Relaxed structures from a DFT study of gaseous SeH(OiPr); name: hydrido(isopropoxo)selenium

They can include metastable forms and fragments. An ion may have rearranged or come apart. Learned potentials proposed many of the starting structures.

The neutral form of SeH(OiPr) (3 C, 8 H, 1 O and 1 Se atoms, singlet), relaxed in ωB97X-D3(BJ):
13
pbc="F F F"
Se 1.585 -1.177 1.912
H 1.903 0.182 2.392
C -1.372 -0.558 -0.736
C 0.035 -0.349 -0.198
C 0.486 1.103 -0.275
O 0.003 -0.806 1.17
H -1.665 -1.615 -0.652
H -1.426 -0.26 -1.795
H -2.093 0.048 -0.165
H 0.745 -0.983 -0.76
H 1.508 1.222 0.115
H -0.193 1.743 0.311
H 0.483 1.452 -1.319

The cation of SeH(OiPr) (3 C, 8 H, 1 O and 1 Se atoms, charge +1, doublet), relaxed in ωB97X-D3(BJ):
13
pbc="F F F"
Se -1.554 -0.034 1.819
H -1.633 0.939 2.93
C 1.511 -0.081 0.012
C 0.133 0.444 -0.337
C -0.781 -0.544 -1.027
O -0.469 0.949 0.947
H 2.098 0.67 0.558
H 1.444 -1.003 0.612
H 2.043 -0.319 -0.922
H 0.199 1.386 -0.902
H -0.359 -0.775 -2.017
H -0.845 -1.502 -0.483
H -1.789 -0.131 -1.19

The anion of SeH(OiPr) (3 C, 8 H, 1 O and 1 Se atoms, charge -1, doublet), relaxed in ωB97X-D3(BJ):
13
pbc="F F F"
Se -3.084 0.147 0.498
H -3.03 1.517 -0.019
C 1.23 0.525 -0.901
C 0.011 0.162 -0.034
C 0.329 -1.058 0.848
O -1.081 -0.049 -0.855
H 1.458 -0.305 -1.593
H 1.006 1.418 -1.507
H 2.129 0.728 -0.288
H -0.161 1.023 0.659
H 1.201 -0.884 1.508
H 0.537 -1.935 0.209
H -0.546 -1.29 1.475
